Relaxed structures: P4/nmm PbBrF(001) on Fm-3m PbTe(100)

5 cells of PbBrF(001) on 4 of PbTe(100), with [2-10] along [011]; the film is strained by −1.4% and −1.4% in the plane and +2.5% along its normal. The learned potential PET-MAD placed the film on the substrate, for up to three pairs of terminations. DFT then relaxed up to 6 Å on each side of the interface, with the rest of the substrate held and the rest of the film rigid, and the same atoms of each slab alone.

The interface (30 Br, 30 F, 58 Pb and 28 Te atoms), relaxed in r2SCAN+rVV10:
146
Lattice="9.2034 0 0 0 9.2034 0 0 0 57.6" pbc="T T F"
Te 2.296 2.303 6.799
Te 6.898 2.303 6.799
Te 2.296 6.905 6.799
Te 6.898 6.905 6.799
Pb 4.596 0.011 6.949
Pb 9.198 0.011 6.949
Pb 4.596 4.613 6.949
Pb 9.198 4.613 6.949
Pb 2.304 2.302 9.921
Pb 6.905 2.302 9.921
Pb 2.304 6.903 9.921
Pb 6.905 6.903 9.921
Te 0 4.597 10.02
Te 4.601 4.597 10.02
Te 0 9.199 10.02
Te 4.601 9.199 10.02
Pb 0 0 13.313
Pb 4.602 0 13.313
Te 2.301 2.301 13.313
Te 6.902 2.301 13.313
Pb 0 4.602 13.313
Pb 4.602 4.602 13.313
Te 2.301 6.902 13.313
Te 6.902 6.902 13.313
Te 0 0 16.567
Te 4.602 0 16.567
Pb 2.301 2.301 16.567
Pb 6.902 2.301 16.567
Te 0 4.602 16.567
Te 4.602 4.602 16.567
Pb 2.301 6.902 16.567
Pb 6.902 6.902 16.567
Pb 0 0 19.821
Pb 4.602 0 19.821
Te 2.301 2.301 19.821
Te 6.902 2.301 19.821
Pb 0 4.602 19.821
Pb 4.602 4.602 19.821
Te 2.301 6.902 19.821
Te 6.902 6.902 19.821
Te 0.001 4.599 23.119
Te 4.602 4.6 23.072
Te 0.001 9.2 23.138
Te 4.602 9.199 23.117
Pb 2.312 2.298 23.184
Pb 6.902 2.307 23.183
Pb 2.303 6.889 23.191
Pb 6.893 6.897 23.189
Pb 0.003 4.597 26.188
Pb 4.607 4.596 26.173
Pb 4.599 9.198 26.188
Pb 9.201 9.196 26.192
Te 2.325 2.289 26.282
Te 6.91 2.321 26.278
Te 2.295 6.875 26.299
Te 6.88 6.904 26.295
Br 4.706 4.673 29.651
Br 6.534 0.933 29.781
Br 0.961 2.869 29.776
Br 8.455 6.504 29.761
Br 2.9 8.428 29.755
Pb 3.787 1.916 31.03
Pb 7.475 3.758 31.032
Pb 1.946 5.606 31.021
Pb 5.633 7.444 31.024
Pb 0.109 0.078 31.07
F 4.711 0.075 32.497
F 1.951 1.008 32.505
F 8.383 1.92 32.506
F 5.618 2.84 32.494
F 2.868 3.774 32.494
F 0.108 4.683 32.498
F 6.553 5.589 32.493
F 3.802 6.524 32.492
F 1.04 7.443 32.504
F 7.474 8.35 32.504
Pb 6.544 1.002 33.98
Pb 1.034 2.848 33.979
Pb 4.709 4.682 33.97
Pb 8.389 6.515 33.981
Pb 2.878 8.358 33.979
Br 0.109 0.079 35.201
Br 3.791 1.92 35.201
Br 7.472 3.76 35.201
Br 1.95 5.601 35.201
Br 5.631 7.442 35.201
Br 6.551 1 37.511
Br 1.029 2.841 37.511
Br 4.71 4.681 37.511
Br 8.392 6.522 37.511
Br 2.869 8.363 37.511
Pb 0.107 0.078 38.745
Pb 3.788 1.919 38.745
Pb 7.47 3.76 38.745
Pb 1.948 5.6 38.745
Pb 5.629 7.441 38.745
F 4.708 0.08 40.229
F 1.948 0.999 40.229
F 8.389 1.92 40.229
F 5.629 2.84 40.229
F 2.867 3.761 40.229
F 0.107 4.68 40.229
F 6.549 5.602 40.229
F 3.788 6.521 40.229
F 1.026 7.442 40.229
F 7.47 8.362 40.229
Pb 6.552 1.004 41.706
Pb 1.03 2.844 41.706
Pb 4.711 4.685 41.706
Pb 8.393 6.526 41.706
Pb 2.87 8.366 41.706
Br 0.109 0.079 42.94
Br 3.791 1.92 42.94
Br 7.472 3.76 42.94
Br 1.95 5.601 42.94
Br 5.631 7.442 42.94
Br 6.551 1 45.251
Br 1.029 2.841 45.251
Br 4.71 4.681 45.251
Br 8.392 6.522 45.251
Br 2.869 8.363 45.251
Pb 0.108 0.079 46.495
Pb 3.79 1.92 46.495
Pb 7.471 3.761 46.495
Pb 1.949 5.601 46.495
Pb 5.63 7.442 46.495
F 4.712 0.081 47.98
F 1.952 1 47.98
F 8.393 1.922 47.98
F 5.633 2.84 47.98
F 2.871 3.762 47.98
F 0.111 4.681 47.98
F 6.553 5.603 47.98
F 3.793 6.521 47.98
F 1.031 7.444 47.98
F 7.474 8.362 47.98
Pb 6.547 1.004 49.468
Pb 1.025 2.845 49.468
Pb 4.706 4.686 49.468
Pb 8.388 6.526 49.468
Pb 2.866 8.367 49.468
Br 0.112 0.077 50.785
Br 3.794 1.917 50.785
Br 7.475 3.758 50.785
Br 1.953 5.599 50.785
Br 5.634 7.439 50.785

The strained slab of P4/nmm PbBrF(001) alone (30 Br, 30 F and 30 Pb atoms), relaxed in r2SCAN+rVV10:
90
Lattice="9.2034 0 0 0 9.2034 0 0 0 34.56" pbc="T T F"
Br 6.551 0.997 6.762
Br 1.03 2.837 6.763
Br 4.711 4.678 6.763
Br 8.393 6.519 6.762
Br 2.871 8.359 6.763
Pb 0.106 0.078 8.063
Pb 3.788 1.919 8.063
Pb 7.469 3.76 8.063
Pb 1.947 5.6 8.063
Pb 5.629 7.44 8.063
F 4.709 0.076 9.534
F 1.946 0.997 9.535
F 8.39 1.916 9.533
F 5.628 2.838 9.535
F 2.868 3.758 9.533
F 0.106 4.678 9.535
F 6.549 5.598 9.533
F 3.787 6.519 9.535
F 1.027 7.439 9.534
F 7.469 8.36 9.535
Pb 6.549 0.997 11.009
Pb 1.027 2.837 11.009
Pb 4.708 4.678 11.009
Pb 8.389 6.519 11.009
Pb 2.868 8.36 11.009
Br 0.107 0.077 12.254
Br 3.788 1.917 12.254
Br 7.469 3.758 12.254
Br 1.947 5.599 12.254
Br 5.629 7.44 12.254
Br 6.548 0.998 14.564
Br 1.026 2.838 14.564
Br 4.708 4.679 14.564
Br 8.389 6.52 14.564
Br 2.867 8.361 14.564
Pb 0.105 0.076 15.799
Pb 3.786 1.917 15.799
Pb 7.467 3.757 15.799
Pb 1.945 5.598 15.799
Pb 5.627 7.439 15.799
F 4.705 0.078 17.282
F 1.945 0.997 17.282
F 8.387 1.918 17.282
F 5.627 2.837 17.282
F 2.865 3.759 17.282
F 0.104 4.678 17.282
F 6.546 5.6 17.282
F 3.786 6.519 17.282
F 1.024 7.44 17.282
F 7.467 8.36 17.282
Pb 6.549 1.001 18.76
Pb 1.027 2.842 18.76
Pb 4.709 4.683 18.76
Pb 8.39 6.523 18.76
Pb 2.868 8.364 18.76
Br 0.107 0.077 19.994
Br 3.788 1.917 19.994
Br 7.469 3.758 19.994
Br 1.947 5.599 19.994
Br 5.629 7.44 19.994
Br 6.548 0.998 22.304
Br 1.026 2.838 22.304
Br 4.708 4.679 22.304
Br 8.389 6.52 22.304
Br 2.867 8.361 22.304
Pb 0.106 0.077 23.548
Pb 3.787 1.918 23.548
Pb 7.468 3.759 23.548
Pb 1.946 5.599 23.548
Pb 5.628 7.44 23.548
F 4.71 0.079 25.034
F 1.95 0.997 25.034
F 8.391 1.92 25.034
F 5.631 2.838 25.034
F 2.869 3.76 25.034
F 0.109 4.679 25.034
F 6.55 5.601 25.034
F 3.79 6.519 25.034
F 1.028 7.442 25.034
F 7.471 8.36 25.034
Pb 6.545 1.002 26.521
Pb 1.022 2.843 26.521
Pb 4.704 4.684 26.521
Pb 8.385 6.524 26.521
Pb 2.863 8.365 26.521
Br 0.11 0.075 27.838
Br 3.791 1.915 27.838
Br 7.472 3.756 27.838
Br 1.95 5.597 27.838
Br 5.632 7.437 27.838
